Relaxed structures from a DFT study of gaseous Ni(OH); name: hydroxonickel

They can include metastable forms and fragments. An ion may have rearranged or come apart. Learned potentials proposed many of the starting structures.

The neutral form of Ni(OH) (1 H, 1 Ni and 1 O atoms, doublet), relaxed in ωB97X-D3(BJ):
3
pbc="F F F"
Ni -0.608 0.406 -1.111
O -0.005 0.165 0.53
H 0.613 -0.571 0.58

The cation of Ni(OH) (1 H, 1 Ni and 1 O atoms, charge +1, triplet), relaxed in ωB97X-D3(BJ):
3
pbc="F F F"
Ni -0.633 0.424 -1.122
O -0.009 0.119 0.422
H 0.643 -0.543 0.7

The anion of Ni(OH) (1 H, 1 Ni and 1 O atoms, charge -1, triplet), relaxed in ωB97X-D3(BJ):
3
pbc="F F F"
Ni -0.641 0.464 -1.121
O 0.03 0.152 0.58
H 0.611 -0.616 0.541
